Relaxed structures: Pmc21 InGaN2(010) [wurtzite (10-10)] on Fm-3m CdO(100)

3 cells of InGaN2(010) on 5 of CdO(100), with [100] along [011]; the film is strained by +1.8% and −0.4% in the plane and −0.4% along its normal. The learned potential PET-MAD placed the film on the substrate, for up to three pairs of terminations. DFT then relaxed up to 6 Å on each side of the interface, with the rest of the substrate held and the rest of the film rigid, and the same atoms of each slab alone.

The strained slab of Pmc21 InGaN2(010) [wurtzite (10-10)] alone (24 Ga, 24 In and 48 N atoms), relaxed in r2SCAN+rVV10:
96
Lattice="3.3274 0 0 0 16.6369 0 0 0 34.56" pbc="T T F"
N 0.759 0.779 6.71
N 0.759 6.325 6.71
N 0.759 11.87 6.71
In 0.759 4.282 6.893
In 0.759 9.828 6.893
In 0.759 15.374 6.893
Ga 2.423 1.318 7.52
Ga 2.423 6.864 7.519
Ga 2.423 12.409 7.52
N 2.422 3.277 7.712
N 2.422 8.823 7.712
N 2.422 14.368 7.712
N 2.422 0.503 9.376
N 2.423 6.049 9.376
N 2.423 11.594 9.376
Ga 2.422 4.103 9.528
Ga 2.422 9.649 9.528
Ga 2.422 15.194 9.528
In 0.759 1.304 10.429
N 0.759 3.492 10.386
In 0.759 6.85 10.429
N 0.759 9.038 10.386
In 0.759 12.395 10.429
N 0.759 14.583 10.386
N 0.756 0.734 12.526
In 0.757 4.092 12.464
N 0.756 6.279 12.526
In 0.757 9.638 12.464
N 0.756 11.825 12.526
In 0.757 15.183 12.464
Ga 2.42 1.312 13.434
Ga 2.42 6.857 13.434
Ga 2.42 12.403 13.434
N 2.421 3.273 13.53
N 2.421 8.819 13.53
N 2.421 14.365 13.53
N 2.42 0.502 15.203
N 2.42 6.048 15.203
N 2.42 11.593 15.203
Ga 2.421 4.086 15.3
Ga 2.421 9.632 15.3
Ga 2.421 15.178 15.3
N 0.757 3.507 16.207
N 0.757 9.053 16.207
N 0.757 14.599 16.207
In 0.757 1.32 16.27
In 0.757 6.865 16.27
In 0.757 12.411 16.27
In 0.757 4.092 18.291
In 0.757 9.638 18.291
In 0.757 15.183 18.291
N 0.756 0.734 18.353
N 0.756 6.279 18.353
N 0.756 11.825 18.353
Ga 2.42 1.312 19.26
Ga 2.42 6.857 19.26
Ga 2.42 12.403 19.26
N 2.421 3.273 19.357
N 2.421 8.819 19.357
N 2.421 14.365 19.357
N 2.42 0.502 21.03
N 2.42 6.048 21.03
N 2.42 11.593 21.03
Ga 2.421 4.086 21.126
Ga 2.421 9.632 21.126
Ga 2.421 15.178 21.126
N 0.757 3.507 22.034
N 0.757 9.053 22.034
N 0.757 14.599 22.034
In 0.757 1.32 22.096
In 0.757 6.865 22.096
In 0.757 12.411 22.096
In 0.761 4.075 24.128
In 0.761 9.621 24.128
In 0.761 15.167 24.128
N 0.759 0.72 24.171
N 0.759 6.266 24.171
N 0.759 11.811 24.171
Ga 2.423 1.329 25.017
Ga 2.423 6.874 25.017
Ga 2.423 12.42 25.017
N 2.425 3.273 25.189
N 2.425 8.818 25.189
N 2.425 14.364 25.189
N 2.424 0.506 26.84
N 2.424 6.051 26.84
N 2.424 11.597 26.84
Ga 2.426 4.096 27.041
Ga 2.426 9.642 27.041
Ga 2.426 15.188 27.041
In 0.76 1.529 27.632
In 0.76 7.075 27.632
In 0.76 12.621 27.632
N 0.761 3.558 27.866
N 0.761 9.104 27.866
N 0.761 14.65 27.866

The interface (50 Cd, 24 Ga, 24 In, 48 N and 50 O atoms), relaxed in r2SCAN+rVV10:
196
Lattice="3.3274 0 0 0 16.6369 0 0 0 60.48" pbc="T T F"
O 0 -0.001 7.768
Cd 1.665 1.662 7.775
O 0 3.326 7.768
Cd 1.665 4.989 7.775
O 0 6.654 7.768
Cd 1.665 8.317 7.775
O 0 9.981 7.768
Cd 1.665 11.644 7.775
O 0 13.308 7.768
Cd 1.665 14.972 7.775
O 1.66 1.662 10.111
Cd 3.325 3.325 10.099
O 1.66 4.989 10.111
Cd 3.325 6.652 10.099
O 1.66 8.317 10.111
Cd 3.325 9.98 10.099
O 1.66 11.644 10.111
Cd 3.325 13.307 10.099
O 1.66 14.971 10.111
Cd 3.325 16.635 10.099
O 0 0 12.439
Cd 1.664 1.664 12.439
O 0 3.327 12.439
Cd 1.664 4.991 12.439
O 0 6.655 12.439
Cd 1.664 8.319 12.439
O 0 9.982 12.439
Cd 1.664 11.646 12.439
O 0 13.31 12.439
Cd 1.664 14.973 12.439
Cd 0 0 14.792
O 1.664 1.664 14.792
Cd 0 3.327 14.792
O 1.664 4.991 14.792
Cd 0 6.655 14.792
O 1.664 8.319 14.792
Cd 0 9.982 14.792
O 1.664 11.646 14.792
Cd 0 13.31 14.792
O 1.664 14.973 14.792
O 0 0 17.145
Cd 1.664 1.664 17.145
O 0 3.327 17.145
Cd 1.664 4.991 17.145
O 0 6.655 17.145
Cd 1.664 8.319 17.145
O 0 9.982 17.145
Cd 1.664 11.646 17.145
O 0 13.31 17.145
Cd 1.664 14.973 17.145
Cd 0 0 19.498
O 1.664 1.664 19.498
Cd 0 3.327 19.498
O 1.664 4.991 19.498
Cd 0 6.655 19.498
O 1.664 8.319 19.498
Cd 0 9.982 19.498
O 1.664 11.646 19.498
Cd 0 13.31 19.498
O 1.664 14.973 19.498
O 0 0 21.851
Cd 1.664 1.664 21.851
O 0 3.327 21.851
Cd 1.664 4.991 21.851
O 0 6.655 21.851
Cd 1.664 8.319 21.851
O 0 9.982 21.851
Cd 1.664 11.646 21.851
O 0 13.31 21.851
Cd 1.664 14.973 21.851
Cd 0 0 24.204
O 1.664 1.664 24.204
Cd 0 3.327 24.204
O 1.664 4.991 24.204
Cd 0 6.655 24.204
O 1.664 8.319 24.204
Cd 0 9.982 24.204
O 1.664 11.646 24.204
Cd 0 13.31 24.204
O 1.664 14.973 24.204
Cd 1.664 4.92 26.447
Cd 1.698 15.035 26.418
O 0.026 0.099 26.523
O 3.324 6.776 26.491
O 0.018 13.169 26.52
Cd 1.677 1.664 26.573
O 3.322 3.238 26.572
Cd 1.637 8.317 26.647
Cd 1.65 11.642 26.595
O 3.224 10 27.067
O 1.685 15.1 28.534
O 1.588 4.866 28.598
Cd 0.071 6.407 28.797
Cd 0.171 13.556 28.853
Cd 0.094 16.566 28.999
Cd 3.277 3.396 29.077
O 1.809 7.771 29.31
Cd 2.596 10.039 29.254
O 1.928 1.504 29.415
O 1.942 12.2 29.576
N 2.333 3.758 31.224
Ga 2.096 7.656 31.24
N 2.337 14.862 31.213
Ga 2.135 1.873 31.325
N 2.292 9.532 31.344
Ga 2.155 12.976 31.361
N 0.465 6.87 32.004
N 0.493 1.201 32.124
In 0.657 4.674 32.137
N 0.503 12.415 32.227
In 0.664 15.672 32.203
In 0.622 10.298 32.34
In 0.55 1.906 34.198
In 0.543 7.415 34.18
N 0.588 4.093 34.266
In 0.552 13.03 34.292
N 0.583 15.189 34.334
N 0.579 9.587 34.359
Ga 2.245 4.651 35.177
Ga 2.24 10.195 35.218
Ga 2.243 15.78 35.202
N 2.219 1.1 35.283
N 2.214 6.621 35.269
N 2.219 12.155 35.307
N 2.233 3.85 36.965
N 2.233 9.396 36.965
N 2.233 14.941 36.965
Ga 2.234 1.889 37.061
Ga 2.234 7.434 37.061
Ga 2.234 12.98 37.061
N 0.57 1.31 37.969
In 0.569 4.668 38.031
N 0.57 6.855 37.969
In 0.569 10.213 38.031
N 0.57 12.401 37.969
In 0.569 15.759 38.031
In 0.57 1.894 40.052
N 0.569 4.082 40.114
In 0.57 7.44 40.052
N 0.569 9.627 40.114
In 0.57 12.986 40.052
N 0.569 15.173 40.114
Ga 2.233 4.66 41.021
Ga 2.233 10.205 41.021
Ga 2.233 15.751 41.021
N 2.234 1.076 41.118
N 2.234 6.621 41.118
N 2.234 12.167 41.118
N 2.233 3.85 42.791
N 2.233 9.396 42.791
N 2.233 14.941 42.791
Ga 2.234 1.889 42.887
Ga 2.234 7.434 42.887
Ga 2.234 12.98 42.887
N 0.57 1.31 43.795
N 0.57 6.855 43.795
N 0.57 12.401 43.795
In 0.569 4.668 43.858
In 0.569 10.213 43.858
In 0.569 15.759 43.858
In 0.57 1.894 45.878
N 0.569 4.082 45.94
In 0.57 7.44 45.878
N 0.569 9.627 45.94
In 0.57 12.986 45.878
N 0.569 15.173 45.94
Ga 2.233 4.66 46.847
Ga 2.233 10.205 46.847
Ga 2.233 15.751 46.847
N 2.234 1.076 46.944
N 2.234 6.621 46.944
N 2.234 12.167 46.944
N 2.233 3.84 48.619
N 2.233 9.386 48.619
N 2.233 14.931 48.619
Ga 2.235 1.874 48.727
Ga 2.235 7.42 48.727
Ga 2.235 12.966 48.727
N 0.57 1.312 49.623
In 0.569 4.687 49.635
N 0.57 6.858 49.623
In 0.569 10.233 49.635
N 0.57 12.403 49.623
In 0.569 15.778 49.635
In 0.573 1.858 51.781
N 0.57 4.02 51.785
In 0.573 7.404 51.781
N 0.57 9.566 51.785
In 0.573 12.949 51.781
N 0.57 15.111 51.785
Ga 2.234 4.818 52.351
Ga 2.234 10.364 52.351
Ga 2.234 15.909 52.351
N 2.236 1.042 52.699
N 2.236 6.588 52.699
N 2.236 12.134 52.699

The strained slab of Pmc21 InGaN2(010) [wurtzite (10-10)] alone (24 Ga, 24 In and 48 N atoms), relaxed in r2SCAN+rVV10:
96
Lattice="3.3274 0 0 0 16.6369 0 0 0 34.56" pbc="T T F"
N 2.241 3.838 6.525
N 2.241 9.383 6.525
N 2.241 14.929 6.525
Ga 2.241 2.072 6.892
Ga 2.241 7.618 6.892
Ga 2.241 13.164 6.892
In 0.578 4.657 7.446
In 0.578 10.202 7.446
In 0.578 15.748 7.446
N 0.577 1.268 7.458
N 0.577 6.813 7.458
N 0.577 12.359 7.458
In 0.577 1.927 9.601
N 0.577 4.094 9.614
In 0.577 7.472 9.601
N 0.577 9.64 9.614
In 0.577 13.018 9.601
N 0.577 15.185 9.614
Ga 2.24 4.658 10.505
Ga 2.24 10.203 10.505
Ga 2.24 15.749 10.505
N 2.24 1.079 10.617
N 2.24 6.625 10.617
N 2.24 12.17 10.617
N 2.24 3.86 12.29
N 2.24 9.405 12.29
N 2.24 14.951 12.29
Ga 2.24 1.898 12.386
Ga 2.24 7.444 12.386
Ga 2.24 12.99 12.386
N 0.577 1.319 13.294
N 0.577 6.865 13.294
N 0.577 12.411 13.294
In 0.576 4.678 13.357
In 0.576 10.223 13.357
In 0.576 15.769 13.357
In 0.577 1.904 15.377
N 0.576 4.091 15.439
In 0.577 7.45 15.377
N 0.576 9.637 15.439
In 0.577 12.995 15.377
N 0.576 15.183 15.439
Ga 2.239 4.67 16.346
Ga 2.239 10.215 16.346
Ga 2.239 15.761 16.346
N 2.241 1.085 16.443
N 2.241 6.631 16.443
N 2.241 12.177 16.443
N 2.24 3.86 18.116
N 2.24 9.405 18.116
N 2.24 14.951 18.116
Ga 2.24 1.898 18.212
Ga 2.24 7.444 18.212
Ga 2.24 12.99 18.212
N 0.577 1.319 19.12
N 0.577 6.865 19.12
N 0.577 12.411 19.12
In 0.576 4.678 19.183
In 0.576 10.223 19.183
In 0.576 15.769 19.183
In 0.577 1.904 21.204
In 0.577 7.45 21.204
In 0.577 12.995 21.204
N 0.576 4.091 21.266
N 0.576 9.637 21.266
N 0.576 15.183 21.266
Ga 2.239 4.67 22.173
Ga 2.239 10.215 22.173
Ga 2.239 15.761 22.173
N 2.241 1.085 22.27
N 2.241 6.631 22.27
N 2.241 12.177 22.27
N 2.239 3.85 23.944
N 2.239 9.396 23.944
N 2.239 14.941 23.944
Ga 2.241 1.884 24.052
Ga 2.241 7.43 24.052
Ga 2.241 12.975 24.052
N 0.577 1.322 24.948
N 0.577 6.868 24.948
N 0.577 12.413 24.948
In 0.575 4.697 24.96
In 0.575 10.242 24.96
In 0.575 15.788 24.96
In 0.58 1.868 27.106
N 0.577 4.03 27.111
In 0.58 7.413 27.106
N 0.577 9.576 27.111
In 0.58 12.959 27.106
N 0.577 15.121 27.111
Ga 2.24 4.828 27.676
Ga 2.24 10.373 27.676
Ga 2.24 15.919 27.676
N 2.243 1.052 28.024
N 2.243 6.598 28.024
N 2.243 12.143 28.024
